Relaxed structures: PdGe on InAs(110)

The contact is strained to fit the semiconductor's face, in one or more orientations, and the learned potential PET-MAD chose the terminations. DFT then relaxed each cell, with the semiconductor's middle held.

A periodic cell with two interfaces (As48Ge50In52Pd62), relaxed in r2SCAN:
212
Lattice="0 6.1079 0 -17.2759 0 0 5.4793 1.6742 43.1589" pbc="T T T"
As -15.116 1.527 1.08
As -10.797 1.527 1.08
As -6.478 1.527 1.08
As -2.159 1.527 1.08
In -12.957 6.108 1.08
In -8.638 6.108 1.08
In -4.319 6.108 1.08
In 0 6.108 1.08
In -15.116 3.054 3.239
In -10.797 3.054 3.239
In -6.478 3.054 3.239
In -2.159 3.054 3.239
As -12.957 4.581 3.239
As -8.638 4.581 3.239
As -4.319 4.581 3.239
As 0 4.581 3.239
As -15.116 1.527 5.399
As -10.797 1.527 5.399
As -6.478 1.527 5.399
As -2.159 1.527 5.399
In -12.957 6.108 5.399
In -8.638 6.108 5.399
In -4.319 6.108 5.399
In 0 6.108 5.399
In -15.112 3.053 7.545
As -12.94 4.527 7.517
As -8.622 4.541 7.541
As 0 4.521 7.506
In -10.779 3.017 7.609
In -2.187 3.042 7.574
In -6.431 3.053 7.57
As -4.3 4.605 7.583
In -12.952 6.103 9.591
In -8.515 6.147 9.617
In 0.091 6.101 9.57
As -2.058 1.495 9.725
As -15.079 1.569 9.711
As -10.783 1.497 9.798
As -6.312 1.642 9.848
In -4.228 6.066 9.812
Pd -6.786 5.769 11.756
As -4.586 4.438 11.923
As -9.069 4.574 11.866
As -13.33 5.224 12.102
As 0.064 5.261 12.121
Pd -5.06 2.046 12.174
In -7.899 2.139 12.228
In -11.548 2.14 12.307
In -1.747 2.129 12.275
In -15.257 2.262 12.296
Pd -15.266 5.884 13.621
Pd -13.361 3.493 13.778
Pd 0.113 3.482 13.751
Pd -11.628 5.914 13.777
Pd -1.648 5.917 13.78
Pd -3.303 3.555 13.907
Pd -8.394 6.001 13.908
Pd -4.821 5.968 13.871
Pd -9.944 3.563 13.991
Pd -6.555 3.735 13.988
Ge -13.483 1.168 14.716
Ge 0.222 1.166 14.71
Ge -6.538 1.351 14.783
Ge -10.044 1.284 14.944
Ge -3.228 1.307 14.917
Ge -15.256 4.215 15.466
Ge -1.504 4.248 15.621
Ge -11.746 4.256 15.645
Ge -8.272 4.326 15.722
Ge -4.879 4.346 15.756
Pd 2.034 6.564 16.543
Pd 0.324 2.829 16.645
Pd -13.541 2.82 16.65
Pd -11.803 6.611 16.672
Pd -1.411 6.608 16.671
Pd -10.03 2.873 16.84
Pd -6.595 2.874 16.846
Pd -3.179 2.857 16.843
Pd -8.289 6.658 16.75
Pd -4.936 6.66 16.8
Ge -13.544 5.185 17.824
Ge 0.353 5.19 17.817
Ge -10.069 5.24 17.894
Ge -3.137 5.255 17.912
Ge -6.637 5.228 17.98
Ge 2.053 2.12 18.476
Ge -11.823 2.146 18.558
Ge -1.362 2.164 18.551
Ge -8.346 2.155 18.658
Ge -4.905 2.183 18.682
Pd -13.523 3.562 19.734
Pd 0.389 3.57 19.724
Pd -11.817 5.917 19.712
Pd -4.886 5.915 19.742
Pd -1.337 5.919 19.681
Pd 2.086 5.925 19.693
Pd -10.118 3.566 19.779
Pd -6.659 3.585 19.84
Pd -3.102 3.578 19.755
Pd -8.416 5.912 19.772
Ge -3.103 1.204 20.806
Ge 0.387 1.237 20.811
Ge -10.136 1.239 20.904
Ge -6.665 1.21 20.863
Ge -13.491 1.251 20.869
Ge -1.344 4.268 21.542
Ge -11.813 4.299 21.62
Ge -8.43 4.274 21.645
Ge -4.885 4.256 21.582
Ge 2.104 4.295 21.593
Pd -3.105 2.866 22.644
Pd -4.896 6.635 22.617
Pd -1.331 6.632 22.603
Pd -6.666 2.869 22.726
Pd 0.391 2.869 22.695
Pd -8.421 6.62 22.73
Pd 2.109 6.62 22.709
Pd -13.492 2.874 22.79
Pd -10.14 2.868 22.814
Pd -11.821 6.611 22.778
Ge -3.118 5.246 23.672
Ge -6.64 5.215 23.797
Ge 0.371 5.195 23.814
Ge -13.506 5.169 23.988
Ge -10.096 5.181 23.976
Ge -4.882 2.195 24.466
Ge -1.372 2.19 24.475
Ge -8.36 2.141 24.625
Ge 2.063 2.129 24.634
Ge -11.808 2.121 24.718
Pd -3.134 3.634 25.537
Pd -4.856 5.919 25.491
Pd -1.412 5.917 25.504
Pd -6.58 3.574 25.679
Pd 0.306 3.573 25.72
Pd -8.28 5.857 25.735
Pd -11.787 5.841 25.841
Pd 1.988 5.857 25.767
Pd -13.545 3.53 25.891
Pd -10.043 3.527 25.867
Ge -3.14 1.346 26.593
Ge -6.503 1.214 26.785
Ge 0.211 1.215 26.804
Ge -9.973 1.116 26.948
Ge -13.58 1.121 26.956
Ge -4.786 4.369 27.448
Ge -1.524 4.373 27.466
Ge -8.183 4.203 27.694
Ge 1.897 4.201 27.735
Ge -11.775 4.154 27.797
Pd -4.621 6.655 28.405
Pd -1.676 6.658 28.419
Pd -6.332 2.815 28.637
Pd -3.156 2.932 28.556
Pd -9.928 2.737 28.749
Pd 0.023 2.821 28.651
Pd -11.772 6.593 28.703
Pd -8.034 6.613 28.672
Pd 1.743 6.611 28.683
Pd -13.619 2.737 28.761
In -6.088 5.22 30.005
In -0.212 5.229 30.024
In -9.856 5.273 29.97
In 3.586 5.286 29.975
In -3.154 7.173 30.711
In -11.772 1.589 31.145
In -7.575 1.627 31.117
In 1.308 1.635 31.126
As -5.299 3.007 31.229
As -0.981 2.991 31.222
As -9.691 3.167 31.505
As 3.423 3.172 31.502
As -3.153 6.218 33.275
In -5.317 4.665 33.398
In -0.986 4.67 33.389
As -7.457 6.264 33.409
As 1.163 6.26 33.406
As -11.783 6.301 33.471
In -9.628 4.8 33.632
In 3.338 4.802 33.633
In -3.153 1.61 35.51
In -11.789 1.694 35.621
In -7.424 1.654 35.582
In 1.118 1.654 35.579
As -5.285 3.188 35.596
As -1.021 3.191 35.589
As -9.605 3.158 35.666
As 3.3 3.157 35.665
In -9.637 4.728 37.76
In -5.318 4.728 37.76
In -0.999 4.728 37.76
In 3.32 4.728 37.76
As -11.797 6.255 37.76
As -7.478 6.255 37.76
As -3.159 6.255 37.76
As 1.16 6.255 37.76
In -11.797 1.674 39.92
In -7.478 1.674 39.92
In -3.159 1.674 39.92
In 1.16 1.674 39.92
As -9.637 3.201 39.92
As -5.318 3.201 39.92
As -0.999 3.201 39.92
As 3.32 3.201 39.92
In -9.637 4.728 42.079
In -5.318 4.728 42.079
In -0.999 4.728 42.079
In 3.32 4.728 42.079
As -11.797 6.255 42.079
As -7.478 6.255 42.079
As -3.159 6.255 42.079
As 1.16 6.255 42.079

A periodic cell with two interfaces (As51Ge40In51Pd52), relaxed in r2SCAN:
194
Lattice="0 6.1079 0 -17.2759 0 0 6.9275 -1.4225 41.0742" pbc="T T T"
In -12.957 0 1.08
In -8.638 0 1.08
In -4.319 0 1.08
In 0 0 1.08
As -15.116 1.527 1.08
As -10.797 1.527 1.08
As -6.478 1.527 1.08
As -2.16 1.527 1.08
In -15.116 3.054 3.239
In -10.797 3.054 3.239
In -6.478 3.054 3.239
In -2.16 3.054 3.239
As -12.957 4.581 3.239
As -8.638 4.581 3.239
As -4.319 4.581 3.239
As 0 4.581 3.239
In -12.957 0 5.399
In -8.638 0 5.399
In -4.319 0 5.399
In 0 0 5.399
As -15.116 1.527 5.399
As -10.797 1.527 5.399
As -6.478 1.527 5.399
As -2.16 1.527 5.399
In -6.494 3.303 7.333
As 0.007 4.451 7.439
As -12.961 4.546 7.528
In -10.79 3.041 7.592
As -4.25 4.63 7.58
In -15.1 2.949 7.654
In -2.16 2.945 7.666
As -8.695 4.708 7.654
In 0.055 -0.214 9.608
As -6.498 1.89 9.576
In -13.064 -0.077 9.715
In -4.214 0.005 9.815
In -8.723 0.104 9.95
As -15.188 1.441 9.858
As -2.002 1.434 9.884
As -10.912 1.629 9.886
Pd -6.403 0.276 11.359
In -10.167 3.9 11.42
In -6.616 3.773 11.451
As 0.214 3.998 11.573
As -13.513 4.143 11.612
As -3.215 4.146 11.565
Pd -11.993 2.109 12.342
Pd -1.608 2.245 12.275
Pd 2.051 2.251 12.271
Pd -8.379 1.96 12.495
Pd -4.626 2.204 12.457
Pd -8.439 5.17 13.003
Pd -1.443 5.134 13.102
Pd 1.918 5.149 13.075
Pd -4.814 5.109 13.215
Pd -11.869 5.169 13.162
Ge 0.245 0.963 13.591
Ge -13.682 0.873 13.719
Ge -3.062 0.847 13.819
Ge -10.23 0.892 13.766
Ge -6.491 0.875 13.825
Ge -11.838 3.219 14.692
Ge -1.455 3.219 14.7
Ge 1.967 3.241 14.661
Ge -8.406 3.275 14.659
Ge -4.906 3.226 14.787
Pd -10.093 5.103 15.433
Pd 0.251 5.165 15.414
Pd -13.629 5.131 15.453
Pd -6.674 5.094 15.459
Pd -3.126 5.09 15.51
Pd -13.604 2.058 16.096
Pd -10.082 2.05 16.116
Pd -6.69 2.057 16.129
Pd 0.273 2.063 16.114
Pd -3.172 2.039 16.178
Ge -11.854 0.17 16.846
Ge -8.387 0.164 16.886
Ge -4.917 0.156 16.902
Ge -1.423 0.185 16.927
Ge 1.955 0.19 16.888
Ge -10.106 3.948 17.795
Ge -13.592 3.962 17.772
Ge -6.642 3.953 17.809
Ge -3.185 3.953 17.842
Ge 0.245 3.982 17.757
Pd -11.874 2.077 18.483
Pd -8.351 2.078 18.532
Pd 1.956 2.104 18.532
Pd -4.926 2.08 18.553
Pd -1.437 2.098 18.561
Pd -11.863 5.116 19.214
Pd -8.36 5.117 19.238
Pd 1.955 5.146 19.216
Pd -4.925 5.118 19.264
Pd -1.448 5.145 19.255
Ge -10.121 0.877 19.882
Ge -13.587 0.902 19.955
Ge -6.64 0.899 19.997
Ge -3.184 0.914 19.986
Ge 0.261 0.927 20.008
Ge -11.89 3.214 20.855
Ge -8.338 3.211 20.89
Ge -4.9 3.228 20.929
Ge -1.443 3.246 20.939
Ge 1.95 3.237 20.89
Pd -10.109 5.096 21.575
Pd -3.181 5.135 21.64
Pd 0.268 5.136 21.634
Pd 3.644 5.104 21.61
Pd -6.617 5.116 21.655
Pd -10.143 1.983 22.213
Pd 3.651 2.038 22.329
Pd -6.611 2.03 22.381
Pd -3.169 2.03 22.384
Pd 0.29 2.02 22.415
Ge -11.879 0.165 22.975
Ge -8.384 0.189 23.005
Ge -4.9 0.196 23.137
Ge 1.992 0.219 23.134
Ge -1.457 0.234 23.158
Ge -10.171 3.844 23.834
Ge -6.733 3.919 24.036
Ge -3.169 3.918 23.983
Ge 0.282 3.946 23.972
Ge 3.784 3.885 24.007
Pd -11.82 2.029 24.629
Pd -8.492 2.057 24.628
Pd -4.869 2.111 24.779
Pd -1.404 2.121 24.928
Pd 2.038 2.12 24.9
Pd -11.745 5.116 25.235
Pd -8.643 5.136 25.281
Pd 2.067 5.147 25.324
Pd -4.818 5.137 25.367
Pd -1.462 5.117 25.37
As -10.21 0.788 26.169
In -6.807 0.718 26.489
In 3.851 0.81 26.509
In 0.318 0.701 26.628
In -3.225 0.83 26.635
Pd -6.734 3.453 26.572
As -4.365 3.375 27.116
As -0.809 3.437 27.114
As 1.696 3.448 27.094
In -9.34 3.085 27.202
As 4.666 0.129 29.032
As -8.109 0.248 29.032
As -3.854 0.042 29.149
In -6.104 4.56 29.108
In -10.333 4.808 29.151
As 0.418 0.167 29.259
In -1.686 4.667 29.398
In 2.537 4.702 29.386
In -8.155 1.642 31.287
In -3.887 1.588 31.3
In 4.809 1.632 31.273
As -10.331 3.204 31.313
In 0.451 1.67 31.421
As 2.633 3.122 31.449
As -6.001 3.163 31.357
As -1.734 3.106 31.472
As -8.201 0.126 33.484
As -3.889 0.117 33.51
As 0.455 0.086 33.53
As 4.797 0.13 33.479
In -10.342 4.672 33.51
In -6.046 4.696 33.514
In -1.735 4.714 33.559
In 2.646 4.716 33.553
In -8.189 1.631 35.676
In -3.87 1.631 35.676
In 0.449 1.631 35.676
In 4.768 1.631 35.676
As -10.348 3.158 35.676
As -6.029 3.158 35.676
As -1.71 3.158 35.676
As 2.608 3.158 35.676
As -8.189 0.104 37.835
As -3.87 0.104 37.835
As 0.449 0.104 37.835
As 4.768 0.104 37.835
In -10.348 4.685 37.835
In -6.029 4.685 37.835
In -1.71 4.685 37.835
In 2.608 4.685 37.835
In -8.189 1.631 39.995
In -3.87 1.631 39.995
In 0.449 1.631 39.995
In 4.768 1.631 39.995
As -10.348 3.158 39.995
As -6.029 3.158 39.995
As -1.71 3.158 39.995
As 2.608 3.158 39.995

A periodic cell with two interfaces (As49Ge44In49Pd50), relaxed in r2SCAN:
192
Lattice="0 6.1079 0 -17.2759 0 0 -6.2507 -0.1324 40.7313" pbc="T T T"
In -17.276 0 1.08
In -12.957 0 1.08
In -8.638 0 1.08
In -4.319 0 1.08
As -15.116 1.527 1.08
As -10.797 1.527 1.08
As -6.478 1.527 1.08
As -2.159 1.527 1.08
In -15.116 3.054 3.239
In -10.797 3.054 3.239
In -6.478 3.054 3.239
In -2.159 3.054 3.239
As -17.276 4.581 3.239
As -12.957 4.581 3.239
As -8.638 4.581 3.239
As -4.319 4.581 3.239
In -17.276 0 5.399
In -12.957 0 5.399
In -8.638 0 5.399
In -4.319 0 5.399
As -15.116 1.527 5.399
As -10.797 1.527 5.399
As -6.478 1.527 5.399
As -2.159 1.527 5.399
In -15.137 3.09 7.522
In -10.782 3.052 7.549
In -2.168 3.098 7.536
As -8.6 4.536 7.522
As -12.952 4.557 7.537
In -6.451 3.001 7.592
As -17.282 4.625 7.618
As -4.345 4.583 7.554
In -8.56 0.026 9.601
As -10.816 1.407 9.606
As -2.189 1.504 9.626
In -4.374 0.01 9.706
As -15.123 1.596 9.673
In -13.054 6.067 9.697
In -17.271 0.036 9.83
As -6.475 1.618 9.837
In -10.118 2.577 11.83
As -8.467 4.634 11.784
As -4.375 4.521 11.906
In -2.604 2.595 11.972
In -14.859 2.656 12.098
As -13.457 5.071 12.162
In -6.501 2.873 12.323
As -17.565 5.689 12.481
In -12.221 3.425 13.832
Ge -17.941 3.522 13.795
Pd -19.07 1.012 13.938
Ge -15.408 5.513 13.88
As -9.305 5.494 13.948
Pd -13.471 0.967 13.985
Pd -7.489 1.079 14.042
Pd -4.652 1.795 14.039
Ge -3.732 5.59 14.003
Pd -16.284 1.755 14.097
Pd -10.384 1.6 14.226
Ge -5.816 0.354 15.702
Ge -8.588 2.483 15.725
Pd -19.164 4.764 15.689
Ge -11.725 0.314 15.796
Ge -14.468 2.385 15.768
Ge -2.898 2.402 15.751
Pd -16.33 4.103 15.788
Pd -10.519 4.11 15.828
Pd -4.724 4.132 15.834
Pd -7.649 4.827 15.785
Ge -17.372 0.381 15.869
Pd -13.512 4.747 15.883
Pd -10.445 1.722 17.476
Pd -4.696 1.725 17.514
Ge -6.522 3.448 17.525
Pd -19.105 1.039 17.627
Pd -7.564 1.069 17.629
Pd -16.228 1.777 17.637
Ge -12.259 3.417 17.576
Ge -18.067 3.457 17.59
Ge -15.254 5.463 17.641
Ge -9.397 5.474 17.602
Ge -3.629 5.47 17.6
Pd -13.386 1.025 17.656
Ge -17.331 0.382 19.438
Ge -11.538 0.383 19.358
Ge -5.785 0.385 19.383
Ge -20.221 2.412 19.416
Ge -14.476 2.431 19.434
Ge -8.687 2.418 19.389
Pd -10.503 4.092 19.445
Pd -4.762 4.094 19.379
Pd -19.162 4.799 19.443
Pd -13.389 4.795 19.387
Pd -7.625 4.798 19.392
Pd -16.3 4.1 19.491
Pd -19.108 1.037 21.23
Pd -13.338 1.04 21.186
Pd -7.563 1.044 21.204
Pd -10.455 1.741 21.213
Pd -4.703 1.744 21.22
Ge -12.3 3.43 21.225
Ge -6.51 3.449 21.224
Ge -15.16 5.479 21.238
Ge -9.375 5.466 21.238
Ge -3.65 5.464 21.237
Pd -16.239 1.753 21.265
Ge -18.095 3.437 21.291
Ge -11.581 0.386 23.035
Ge -14.441 2.398 23.035
Ge -8.659 2.415 23.027
Pd -16.274 4.082 23.035
Pd -10.505 4.091 23.027
Pd -4.729 4.112 23.023
Pd -13.412 4.803 23.048
Ge -17.354 0.384 23.087
Ge -5.778 0.413 23.097
Ge -20.213 2.384 23.082
Pd -7.589 4.798 23.085
Pd -19.168 4.794 23.154
Pd -7.558 1.084 24.824
Pd -10.45 1.746 24.849
Ge -17.951 3.372 24.848
Ge -12.3 3.397 24.81
Ge -9.381 5.513 24.794
Pd -19.076 1.046 24.915
Pd -13.381 1.045 24.852
Pd -16.188 1.674 24.942
Pd -4.644 1.746 24.933
Ge -6.446 3.401 24.874
Ge -15.228 5.44 24.899
Ge -21.001 5.523 24.908
Ge -11.629 0.263 26.513
Pd -10.544 4.106 26.484
Pd -19.186 4.696 26.463
Pd -7.697 4.735 26.525
Pd -13.483 4.777 26.517
Pd -4.776 4.127 26.631
Ge -17.471 0.283 26.743
Ge -8.685 2.443 26.68
Ge -20.215 2.453 26.72
Ge -14.3 2.48 26.817
Pd -16.268 4.083 26.778
Pd -6.342 1.921 27.425
Pd -10.631 1.754 28.168
As -16.591 1.922 28.38
In -6.087 5.513 28.523
As -12.993 1.471 28.718
In -9.756 5.292 28.696
In -20.057 5.547 28.717
In -14.979 5.707 28.669
As -21.477 1.733 28.752
As -8.207 1.357 29.035
In -17.06 2.869 30.889
In -12.8 2.938 30.937
As -10.552 4.385 31.039
As -19.2 4.478 31.003
As -14.954 4.482 31.022
As -6.215 4.516 31.02
In -21.358 2.973 31.112
In -8.34 2.948 31.175
As -17.061 1.424 33.137
As -12.741 1.423 33.14
In -14.905 -0.104 33.178
As -8.402 1.348 33.238
As -21.35 1.377 33.197
In -19.184 5.972 33.176
In -10.599 5.981 33.158
In -6.228 5.986 33.192
In -21.367 2.922 35.333
In -17.048 2.922 35.333
In -12.729 2.922 35.333
In -8.41 2.922 35.333
As -19.208 4.449 35.333
As -14.889 4.449 35.333
As -10.57 4.449 35.333
As -6.251 4.449 35.333
As -21.367 1.395 37.492
As -17.048 1.395 37.492
As -12.729 1.395 37.492
As -8.41 1.395 37.492
In -19.208 5.976 37.492
In -14.889 5.976 37.492
In -10.57 5.976 37.492
In -6.251 5.976 37.492
In -21.367 2.922 39.652
In -17.048 2.922 39.652
In -12.729 2.922 39.652
In -8.41 2.922 39.652
As -19.208 4.449 39.652
As -14.889 4.449 39.652
As -10.57 4.449 39.652
As -6.251 4.449 39.652

A periodic cell with two interfaces (As39Ge32In39Pd39), relaxed in r2SCAN:
149
Lattice="0 6.1079 0 -12.9569 0 0 -4.3626 3.0062 41.8676" pbc="T T T"
As -10.797 1.527 1.08
As -6.478 1.527 1.08
As -2.159 1.527 1.08
In -12.957 6.108 1.08
In -8.638 6.108 1.08
In -4.319 6.108 1.08
In -10.797 3.054 3.239
In -6.478 3.054 3.239
In -2.159 3.054 3.239
As -12.957 4.581 3.239
As -8.638 4.581 3.239
As -4.319 4.581 3.239
As -10.797 1.527 5.399
As -6.478 1.527 5.399
As -2.159 1.527 5.399
In -12.957 6.108 5.399
In -8.638 6.108 5.399
In -4.319 6.108 5.399
In -2.164 3.117 7.492
As -12.922 4.577 7.536
As -4.371 4.57 7.532
In -10.77 3.039 7.592
In -6.532 3.044 7.582
As -8.652 4.625 7.607
As -2.167 1.424 9.491
In -4.406 6.164 9.632
In -12.888 6.14 9.664
As -10.778 1.6 9.838
As -6.537 1.587 9.809
In -8.667 6.113 9.824
In -2.197 3.022 11.508
As -12.991 4.501 11.72
As -4.315 4.574 11.706
In -6.516 3.133 12.002
As -8.679 4.671 12.057
In -10.817 3.006 12.153
As -2.332 1.838 13.828
In -13.597 5.731 13.943
In -3.764 5.655 14.024
Pd -12.876 2.298 14.418
As -6.663 2.07 14.468
In -8.47 5.926 14.471
As -10.437 1.776 14.564
Pd -2.24 3.486 15.615
Pd -8.719 3.266 15.714
Pd -5.69 6.253 15.735
Pd -11.919 6.304 15.913
Ge -6.36 3.884 16.247
Ge -12.824 3.981 16.225
Ge -3.834 4.919 16.713
Ge -10.255 4.835 16.806
Pd -11.045 2.495 17.268
Pd -4.568 2.521 17.292
Pd -14.386 5.596 17.313
Pd -7.946 5.556 17.286
Ge -2.19 1.865 17.629
Ge -8.683 1.813 17.82
Ge -6.111 6.933 18.247
Ge -12.577 6.943 18.304
Pd -13.394 3.25 18.768
Pd -6.909 3.255 18.795
Pd -3.736 6.329 18.794
Pd -10.18 6.295 18.918
Ge -11.021 3.857 19.423
Ge -4.528 3.911 19.375
Ge -14.851 4.959 19.79
Ge -8.369 4.92 19.868
Pd -2.723 2.518 20.295
Pd -9.195 2.505 20.41
Pd -12.481 5.557 20.441
Pd -5.991 5.568 20.444
Ge -13.315 1.878 20.93
Ge -6.813 1.858 20.926
Ge -10.699 6.953 21.44
Ge -4.173 6.959 21.376
Pd -5.01 3.245 21.929
Pd -11.508 3.243 21.968
Pd -14.774 6.293 21.973
Pd -8.306 6.314 22.005
Ge -9.146 3.92 22.545
Ge -2.632 3.886 22.486
Ge -12.974 4.922 23.01
Ge -6.51 4.91 22.992
Pd -13.807 2.497 23.496
Pd -7.319 2.523 23.476
Pd -4.136 5.547 23.515
Pd -10.613 5.597 23.606
Ge -4.954 1.856 24.077
Ge -11.439 1.902 24.153
Ge -15.273 6.897 24.524
Ge -8.791 6.987 24.526
Pd -3.147 3.233 25.021
Pd -9.614 3.32 25.057
Pd -6.407 6.291 25.111
Pd -12.896 6.299 25.161
Ge -13.701 3.869 25.65
Ge -7.222 3.874 25.687
Ge -4.66 4.836 26.148
Ge -11.131 4.942 26.325
Pd -5.387 2.445 26.645
Pd -11.871 2.553 26.645
Pd -8.76 5.621 26.575
Pd -15.219 5.523 26.684
Ge -3.055 7.869 27.122
Ge -9.471 8.026 27.145
Ge -13.398 6.984 27.697
Ge -6.979 6.879 27.813
Pd -14.332 3.195 28.059
Pd -7.606 3.178 28.139
Pd -4.587 6.3 28.243
Pd -10.993 6.629 28.415
As -15.733 4.863 29.39
Pd -8.565 5.512 29.388
Pd -13.303 5.306 29.521
As -6.196 4.825 29.609
In -4.442 2.629 29.653
In -12.481 2.609 29.912
In -9.373 2.549 29.973
As -10.894 4.916 30.198
In -15.118 5.986 31.868
In -6.483 6.031 32.003
As -4.32 7.589 32.074
As -13.002 7.582 32.244
As -8.662 7.578 32.267
In -10.842 6.121 32.521
As -15.195 4.613 34.212
In -13.1 3.045 34.343
In -4.338 2.993 34.263
As -6.47 4.583 34.256
In -8.593 3.052 34.356
As -10.844 4.417 34.455
In -15.16 6.06 36.469
In -10.841 6.06 36.469
In -6.522 6.06 36.469
As -13.001 7.587 36.469
As -8.682 7.587 36.469
As -4.363 7.587 36.469
In -13.001 3.006 38.628
In -8.682 3.006 38.628
In -4.363 3.006 38.628
As -15.16 4.533 38.628
As -10.841 4.533 38.628
As -6.522 4.533 38.628
In -15.16 6.06 40.788
In -10.841 6.06 40.788
In -6.522 6.06 40.788
As -13.001 7.587 40.788
As -8.682 7.587 40.788
As -4.363 7.587 40.788
